Relaxed structures: Fm-3m Rh2P(100) on Pnma TiB(001)

5 cells of Rh2P(100) on 4 of TiB(001), with [031] along [1-20]; the film is strained by −0.8% and −0.9% in the plane and +0.5% along its normal. The learned potential PET-MAD placed the film on the substrate, for up to three pairs of terminations. DFT then relaxed up to 6 Å on each side of the interface, with the rest of the substrate held and the rest of the film rigid, and the same atoms of each slab alone.

The interface (48 B, 25 P, 50 Rh and 48 Ti atoms), relaxed in r2SCAN+rVV10:
171
Lattice="6.0944 6.1006 0 -6.0944 6.1006 0 0 0 40.32" pbc="T T F"
Ti -3.812 4.271 6.997
Ti -0.764 4.271 6.997
Ti 2.283 4.271 6.997
Ti -0.764 10.371 6.997
B -5.334 5.835 7.275
B -2.286 5.835 7.275
B 0.761 5.835 7.275
B 3.808 5.835 7.275
B -3.81 6.303 7.949
B -0.763 6.303 7.949
B 2.284 6.303 7.949
B 5.332 6.303 7.949
Ti 0.761 1.95 8.107
Ti -2.286 8.051 8.107
Ti 0.761 8.051 8.107
Ti 3.808 8.051 8.107
Ti -2.288 4.994 9.324
Ti 0.76 4.994 9.324
Ti 3.807 4.994 9.324
Ti 0.76 11.095 9.324
B -0.763 3.222 9.369
B 2.284 3.222 9.369
B -0.763 9.323 9.369
B 2.284 9.323 9.369
B -2.287 2.857 10.277
B 0.76 2.857 10.277
B -2.287 8.957 10.277
B 0.76 8.957 10.277
Ti -0.762 1.078 10.389
Ti -3.809 7.179 10.389
Ti -0.762 7.179 10.389
Ti 2.285 7.179 10.389
Ti -3.808 4.133 11.554
Ti -0.761 4.133 11.554
Ti 2.286 4.133 11.554
Ti -0.761 10.234 11.554
B -5.332 5.918 11.661
B -2.285 5.918 11.661
B 0.762 5.918 11.661
B 3.81 5.918 11.661
B -3.809 6.285 12.56
B -0.762 6.285 12.56
B 2.285 6.285 12.56
B 5.333 6.285 12.56
Ti 0.762 1.967 12.662
Ti -2.285 8.068 12.662
Ti 0.762 8.068 12.662
Ti 3.809 8.068 12.662
Ti -2.285 5.018 13.825
Ti 0.762 5.018 13.825
Ti 3.809 5.018 13.825
Ti 0.762 11.118 13.825
B -0.762 3.234 13.926
B 2.285 3.234 13.926
B -0.762 9.335 13.926
B 2.285 9.335 13.926
B -2.285 2.869 14.83
B 0.762 2.869 14.828
B -2.286 8.971 14.827
B 0.762 8.972 14.829
Ti -0.762 1.09 14.947
Ti -3.807 7.184 14.947
Ti -0.763 7.189 14.945
Ti 2.284 7.191 14.947
Ti -3.805 4.137 16.106
Ti -0.766 4.148 16.09
Ti 2.293 4.148 16.103
Ti -0.761 10.252 16.089
B -5.332 5.908 16.22
B -2.284 5.91 16.206
B 0.761 5.913 16.205
B 3.81 5.922 16.205
B -3.806 6.261 17.106
B -0.761 6.281 17.116
B 2.284 6.279 17.106
B 5.331 6.289 17.115
Ti 0.763 1.957 17.196
Ti -2.264 8.073 17.183
Ti 0.749 8.054 17.199
Ti 3.8 8.059 17.215
B 2.297 3.22 18.38
Ti -2.262 4.997 18.389
Ti 0.754 5.024 18.379
Ti 3.81 5.021 18.373
B -0.766 9.334 18.45
B 2.289 9.311 18.398
Ti 0.733 11.124 18.431
B -0.767 3.25 18.457
B 0.797 2.878 19.191
B 0.775 8.967 19.209
B -2.316 2.862 19.308
B -2.293 8.987 19.298
Ti -3.72 7.124 19.378
Ti -0.765 1.15 19.474
Ti -0.776 7.206 19.485
Ti 2.236 7.225 19.612
Rh 2.324 4.35 20.331
Rh -3.866 4.111 20.433
Rh -0.22 3.507 20.907
Rh 4.57 5.516 21.032
Rh -0.287 9.251 21.001
Rh -1.984 5.744 21.114
Rh 0.664 6.13 21.243
Rh -5.17 6.794 21.228
Rh 3.764 8.054 21.334
Rh -2.745 8.269 21.311
P 2.72 6.276 22.377
P 1.399 2.59 22.514
P -2.195 3.873 22.535
P -0.949 7.479 22.521
P 0.244 11.093 22.493
Rh 2.068 4.444 23.695
Rh -0.382 3.23 23.802
Rh -4.024 4.444 23.765
Rh 4.502 5.654 23.824
Rh -0.358 9.304 23.824
Rh -1.578 5.672 23.867
Rh -5.257 6.876 23.908
Rh 0.867 6.862 23.86
Rh -2.823 8.099 23.925
Rh 3.272 8.089 23.914
P -0.99 1.389 25.248
P 0.262 5.044 25.23
P 1.451 8.718 25.247
P -2.204 9.943 25.216
P -3.416 6.264 25.254
Rh -0.368 3.222 26.606
Rh -4.025 4.442 26.606
Rh 2.07 4.442 26.606
Rh -1.587 5.662 26.606
Rh 4.507 5.662 26.606
Rh -5.244 6.883 26.606
Rh 0.851 6.883 26.606
Rh -2.806 8.103 26.606
Rh 3.288 8.103 26.606
Rh -0.368 9.323 26.606
P 1.46 2.612 27.987
P -2.197 3.832 27.987
P 2.679 6.273 27.987
P -0.978 7.493 27.987
P 0.241 11.153 27.987
Rh -0.369 3.222 29.352
Rh -4.026 4.442 29.352
Rh 2.069 4.442 29.351
Rh -1.588 5.662 29.351
Rh 4.507 5.662 29.352
Rh -5.244 6.882 29.351
Rh 0.85 6.882 29.352
Rh -2.807 8.102 29.352
Rh 3.288 8.102 29.351
Rh -0.369 9.322 29.351
P -0.978 1.394 30.726
P 0.241 5.054 30.726
P -3.416 6.274 30.726
P 1.46 8.714 30.726
P -2.197 9.935 30.726
Rh -0.368 3.224 32.11
Rh -4.025 4.444 32.11
Rh 2.069 4.444 32.111
Rh -1.587 5.664 32.111
Rh 4.507 5.665 32.11
Rh -5.244 6.884 32.111
Rh 0.85 6.885 32.11
Rh -2.806 8.105 32.11
Rh 3.288 8.104 32.111
Rh -0.368 9.324 32.111
P 1.46 2.614 33.341
P -2.197 3.834 33.341
P 2.679 6.274 33.341
P -0.978 7.494 33.341
P 0.241 11.155 33.341

The strained slab of Fm-3m Rh2P(100) alone (25 P and 50 Rh atoms), relaxed in r2SCAN+rVV10:
75
Lattice="6.0944 6.1006 0 -6.0944 6.1006 0 0 0 25.6" pbc="T T F"
Rh -0.364 3.254 6.713
Rh -4.022 4.473 6.714
Rh 2.074 4.472 6.715
Rh -1.585 5.692 6.715
Rh 4.511 5.693 6.714
Rh -5.24 6.912 6.715
Rh 0.854 6.912 6.713
Rh -2.803 8.134 6.714
Rh 3.292 8.132 6.715
Rh -0.364 9.352 6.715
P 1.462 2.64 7.976
P -2.194 3.861 7.976
P 2.681 6.301 7.976
P -0.975 7.521 7.976
P 0.244 11.182 7.976
Rh -0.367 3.249 9.391
Rh -4.023 4.469 9.392
Rh 2.071 4.469 9.391
Rh -1.585 5.689 9.391
Rh 4.508 5.689 9.392
Rh -5.242 6.91 9.391
Rh 0.852 6.909 9.391
Rh -2.804 8.129 9.392
Rh 3.29 8.13 9.391
Rh -0.367 9.35 9.391
P -0.977 1.418 10.755
P 0.242 5.078 10.755
P -3.415 6.299 10.755
P 1.461 8.739 10.755
P -2.196 9.959 10.755
Rh -0.368 3.247 12.124
Rh -4.024 4.468 12.124
Rh 2.07 4.468 12.124
Rh -1.587 5.688 12.124
Rh 4.508 5.688 12.124
Rh -5.243 6.908 12.124
Rh 0.851 6.908 12.124
Rh -2.806 8.128 12.124
Rh 3.289 8.128 12.124
Rh -0.368 9.348 12.124
P 1.461 2.637 13.505
P -2.196 3.857 13.505
P 2.679 6.298 13.505
P -0.977 7.518 13.505
P 0.242 11.178 13.505
Rh -0.368 3.247 14.87
Rh -4.025 4.467 14.87
Rh 2.069 4.467 14.87
Rh -1.587 5.687 14.87
Rh 4.507 5.687 14.87
Rh -5.244 6.907 14.87
Rh 0.85 6.907 14.87
Rh -2.806 8.127 14.87
Rh 3.288 8.127 14.87
Rh -0.368 9.347 14.87
P -0.978 1.419 16.244
P 0.241 5.079 16.244
P -3.415 6.299 16.244
P 1.46 8.74 16.244
P -2.197 9.96 16.244
Rh -0.368 3.249 17.628
Rh -4.025 4.47 17.628
Rh 2.07 4.469 17.63
Rh -1.587 5.689 17.63
Rh 4.508 5.69 17.628
Rh -5.244 6.909 17.63
Rh 0.851 6.91 17.628
Rh -2.806 8.13 17.628
Rh 3.289 8.129 17.63
Rh -0.368 9.349 17.63
P 1.46 2.639 18.859
P -2.196 3.859 18.859
P 2.679 6.299 18.859
P -0.977 7.519 18.859
P 0.241 11.18 18.859

The interface (48 B, 25 P, 50 Rh and 48 Ti atoms), relaxed in r2SCAN+rVV10:
171
Lattice="6.0944 6.1006 0 -6.0944 6.1006 0 0 0 40.32" pbc="T T F"
Ti -0.763 1.151 6.975
Ti -3.81 7.251 6.975
Ti -0.763 7.251 6.975
Ti 2.284 7.251 6.975
B -2.287 2.709 7.107
B 0.76 2.709 7.107
B -2.287 8.81 7.107
B 0.76 8.81 7.107
Ti -3.809 4.114 7.965
Ti -0.762 4.114 7.965
Ti 2.285 4.114 7.965
Ti -0.762 10.215 7.965
B -5.334 5.915 8.221
B -2.287 5.915 8.221
B 0.761 5.915 8.221
B 3.808 5.915 8.221
B -3.81 6.251 9.075
B -0.763 6.251 9.075
B 2.284 6.251 9.075
B 5.332 6.251 9.075
Ti 0.76 1.946 9.24
Ti -2.287 8.047 9.24
Ti 0.76 8.047 9.24
Ti 3.808 8.047 9.24
Ti -2.286 4.99 10.346
Ti 0.761 4.99 10.346
Ti 3.808 4.99 10.346
Ti 0.761 11.091 10.346
B -0.763 3.22 10.476
B 2.284 3.22 10.476
B -0.763 9.321 10.476
B 2.284 9.321 10.476
B -2.287 2.865 11.382
B 0.76 2.865 11.382
B -2.287 8.966 11.382
B 0.76 8.966 11.382
Ti -0.762 1.068 11.485
Ti -3.809 7.169 11.485
Ti -0.762 7.169 11.485
Ti 2.285 7.169 11.485
Ti -3.809 4.133 12.63
Ti -0.762 4.133 12.63
Ti 2.285 4.134 12.63
Ti -0.762 10.234 12.63
B -5.333 5.917 12.731
B -2.285 5.917 12.731
B 0.762 5.917 12.731
B 3.809 5.917 12.731
B -3.809 6.285 13.642
B -0.762 6.285 13.642
B 2.285 6.285 13.642
B 5.333 6.285 13.642
Ti 0.762 1.967 13.743
Ti -2.285 8.068 13.743
Ti 0.762 8.068 13.743
Ti 3.809 8.068 13.743
Ti -2.277 5.022 14.907
Ti 0.754 5.024 14.909
Ti 3.822 5.02 14.915
Ti 0.751 11.123 14.915
B -0.761 3.236 15.012
B 2.288 3.237 14.998
B -0.76 9.34 15.031
B 2.284 9.342 15.011
B -2.286 2.865 15.909
B 0.765 2.859 15.906
B -2.282 8.962 15.91
B 0.762 8.968 15.92
Ti -0.761 1.1 16.025
Ti -3.805 7.202 15.997
Ti -0.763 7.207 16.015
Ti 2.288 7.207 15.993
Ti -3.82 4.102 17.194
Ti -0.755 4.092 17.184
Ti 2.294 4.09 17.162
B -2.281 5.909 17.231
B 0.775 5.922 17.218
B 3.811 5.902 17.239
Ti -0.754 10.177 17.245
B -5.337 5.902 17.295
B -3.803 6.251 18.045
B -0.73 6.255 18.116
B 2.288 6.272 18.07
B 5.318 6.26 18.146
Ti 0.747 1.92 18.326
Ti -2.287 7.983 18.433
Ti 0.777 8.026 18.435
Ti 3.772 8.068 18.355
B 2.298 3.285 19.272
Ti 0.821 5.025 19.358
Ti 3.762 5.009 19.431
Ti -2.231 5.086 19.371
B 2.262 9.505 19.352
Ti 0.79 11.28 19.583
B -0.745 3.22 19.688
B -0.75 9.344 19.678
Rh -1.017 1.066 20.229
Rh 2.353 6.862 20.334
Rh -0.775 7.044 20.287
Rh 1.091 2.422 20.827
Rh -2.537 3.247 21.037
Rh -2.495 9.04 21.007
Rh 0.931 9.064 21.033
Rh -3.431 6.336 21.149
Rh -0.291 4.551 21.384
Rh -0.826 11.009 21.504
P -5.507 6.489 22.33
P 1.691 3.955 22.509
P 2.849 7.587 22.496
P -2.064 5.151 22.588
P -0.77 8.831 22.599
Rh 4.747 6.935 23.678
Rh 1.059 2.123 23.78
Rh -2.592 3.304 23.834
Rh -3.848 5.79 23.845
Rh 2.286 5.761 23.768
Rh -1.388 6.983 23.793
Rh 1.067 8.195 23.819
Rh -2.594 9.438 23.836
Rh -0.152 4.566 23.961
Rh -0.126 10.626 23.969
P -0.762 2.685 25.216
P 4.115 5.178 25.224
P 0.463 6.381 25.247
P -3.199 7.606 25.238
P 1.699 10.021 25.265
Rh 1.072 2.102 26.604
Rh -2.584 3.322 26.604
Rh -0.147 4.542 26.604
Rh -3.803 5.762 26.604
Rh 2.291 5.762 26.604
Rh -1.366 6.982 26.604
Rh 4.729 6.982 26.604
Rh 1.072 8.203 26.604
Rh -2.584 9.423 26.604
Rh -0.147 10.643 26.604
P 1.682 3.932 27.985
P -1.975 5.152 27.985
P -5.632 6.372 27.985
P 2.901 7.592 27.985
P -0.756 8.812 27.985
Rh 1.072 2.101 29.35
Rh -2.585 3.321 29.35
Rh 2.291 5.761 29.35
Rh -1.366 6.981 29.35
Rh -0.147 10.642 29.35
Rh -0.147 4.542 29.35
Rh -3.804 5.762 29.35
Rh 4.728 6.982 29.35
Rh 1.072 8.202 29.35
Rh -2.585 9.422 29.35
P -0.757 2.714 30.724
P 4.119 5.154 30.724
P 0.462 6.374 30.724
P -3.194 7.594 30.724
P 1.681 10.034 30.724
Rh 1.072 2.103 32.11
Rh -2.585 3.323 32.11
Rh -0.147 4.544 32.108
Rh -3.804 5.764 32.108
Rh 2.291 5.764 32.11
Rh -1.366 6.984 32.11
Rh 4.729 6.984 32.108
Rh 1.072 8.204 32.108
Rh -2.585 9.425 32.108
Rh -0.147 10.644 32.11
P 1.681 3.933 33.339
P -1.975 5.154 33.339
P -5.632 6.374 33.339
P 2.9 7.594 33.339
P -0.756 8.814 33.339

The interface (48 B, 25 P, 50 Rh and 48 Ti atoms), relaxed in r2SCAN+rVV10:
171
Lattice="6.0944 6.1006 0 -6.0944 6.1006 0 0 0 40.32" pbc="T T F"
Ti -0.767 1.105 6.817
Ti -3.814 7.205 6.817
Ti -0.767 7.205 6.817
Ti 2.28 7.205 6.817
Ti -3.812 4.132 7.825
Ti -0.765 4.132 7.825
Ti 2.283 4.132 7.825
Ti -0.765 10.232 7.825
B -5.337 5.927 7.926
B -2.29 5.927 7.926
B 0.757 5.927 7.926
B 3.805 5.927 7.926
B -3.811 6.251 8.861
B -0.764 6.251 8.861
B 2.283 6.251 8.861
B 5.33 6.251 8.861
Ti 0.761 1.974 8.95
Ti -2.287 8.075 8.95
Ti 0.761 8.075 8.95
Ti 3.808 8.075 8.95
Ti -2.287 4.988 10.084
Ti 0.76 4.988 10.084
Ti 3.807 4.988 10.084
Ti 0.76 11.088 10.084
B -0.763 3.221 10.235
B 2.284 3.221 10.235
B -0.763 9.322 10.235
B 2.284 9.322 10.235
B -2.288 2.857 11.137
B 0.76 2.857 11.137
B -2.288 8.958 11.137
B 0.76 8.958 11.137
Ti -0.762 1.068 11.225
Ti -3.81 7.168 11.225
Ti -0.762 7.168 11.225
Ti 2.285 7.168 11.225
Ti -3.809 4.133 12.376
Ti -0.762 4.133 12.376
Ti 2.285 4.134 12.376
Ti -0.762 10.234 12.376
B -5.333 5.917 12.478
B -2.285 5.917 12.478
B 0.762 5.917 12.478
B 3.809 5.917 12.478
B -3.809 6.285 13.388
B -0.762 6.285 13.388
B 2.285 6.285 13.388
B 5.333 6.285 13.388
Ti 0.762 1.967 13.49
Ti -2.285 8.068 13.49
Ti 0.762 8.068 13.49
Ti 3.809 8.068 13.49
Ti -2.282 5.017 14.649
Ti 3.808 5.016 14.647
Ti 0.757 5.021 14.652
Ti 0.756 11.117 14.653
B -0.763 3.238 14.754
B 2.285 3.233 14.753
B -0.765 9.327 14.756
B 2.284 9.338 14.756
Ti -0.755 1.098 15.731
B -2.291 2.866 15.659
B 0.767 2.87 15.659
Ti -3.801 7.186 15.749
Ti 2.259 7.203 15.746
B -2.284 8.968 15.671
B 0.752 8.973 15.652
Ti -0.768 7.192 15.774
Ti -3.821 4.093 16.949
Ti -0.752 4.1 16.948
Ti 2.277 4.143 16.92
Ti -0.761 10.222 16.926
B -5.337 5.892 17.001
B -2.284 5.888 17.002
B 0.743 5.917 17.036
B 3.802 5.935 16.958
B -3.803 6.223 17.811
B 2.269 6.278 17.785
B -0.773 6.232 17.854
B 5.327 6.322 17.851
Ti 0.82 1.924 18.014
Ti 3.817 8.047 18.047
Ti -2.303 8.002 18.182
Ti 0.746 7.996 18.348
B 2.313 3.39 19.137
Ti 3.752 5.223 19.149
B -0.878 9.542 19.059
B 2.333 9.487 19.129
Ti -2.275 5.055 19.213
Ti 0.695 11.181 19.214
B -0.705 3.096 19.31
Ti 0.681 5.113 19.323
B -0.768 0.931 19.566
B 0.953 2.813 19.939
B -2.24 9.27 20.101
B 1.488 8.774 20.394
Rh 3.618 8.264 20.527
Rh -5.07 6.957 20.877
Rh 1.16 6.912 21.188
Rh -0.34 9.338 21.195
Rh 2.363 4.332 21.258
Rh -3.862 4.408 21.31
Rh -1.269 5.657 21.339
Rh 4.723 5.904 21.356
Rh -2.706 7.883 21.426
Rh -0.206 3.264 21.492
P 2.851 6.267 22.647
P 0.38 11.145 22.644
P -2.045 3.935 22.75
P -0.758 7.495 22.679
P 1.623 2.633 22.787
Rh 3.457 8.116 23.937
Rh 2.238 4.466 24.042
Rh -5.09 6.884 23.955
Rh 1.029 6.89 24.029
Rh -0.203 9.332 24.019
Rh -0.226 3.24 24.128
Rh -3.872 4.464 24.054
Rh -1.423 5.705 24.098
Rh 4.67 5.673 24.07
Rh -2.636 8.12 24.098
P -0.829 1.397 25.425
P -3.274 6.291 25.441
P 1.637 8.72 25.411
P -2.025 9.95 25.444
P 0.411 5.072 25.453
Rh -0.208 3.235 26.805
Rh -3.865 4.455 26.805
Rh 2.23 4.455 26.805
Rh -1.427 5.675 26.805
Rh 4.668 5.675 26.805
Rh -5.083 6.895 26.805
Rh 1.011 6.895 26.805
Rh -2.646 8.115 26.805
Rh 3.449 8.115 26.805
Rh -0.208 9.335 26.805
P 1.621 2.624 28.186
P -2.036 3.845 28.186
P 2.839 6.285 28.186
P -0.817 7.505 28.186
P 0.402 11.165 28.186
Rh -0.208 3.234 29.551
Rh -3.865 4.454 29.551
Rh 2.229 4.454 29.551
Rh -1.427 5.674 29.551
Rh 4.667 5.674 29.551
Rh -5.084 6.894 29.551
Rh 1.01 6.894 29.551
Rh -2.646 8.115 29.551
Rh 3.448 8.114 29.551
Rh -0.208 9.334 29.551
P -0.818 1.406 30.925
P 0.401 5.066 30.925
P -3.255 6.287 30.925
P 1.62 8.727 30.925
P -2.037 9.947 30.925
Rh -0.208 3.237 32.309
Rh -3.865 4.457 32.309
Rh 2.23 4.456 32.311
Rh -1.427 5.676 32.311
Rh 4.668 5.677 32.309
Rh -5.084 6.896 32.311
Rh 1.011 6.897 32.309
Rh -2.646 8.117 32.309
Rh 3.449 8.117 32.311
Rh -0.208 9.337 32.311
P 1.62 2.626 33.54
P -2.036 3.846 33.54
P 2.839 6.286 33.54
P -0.817 7.506 33.54
P 0.401 11.167 33.54
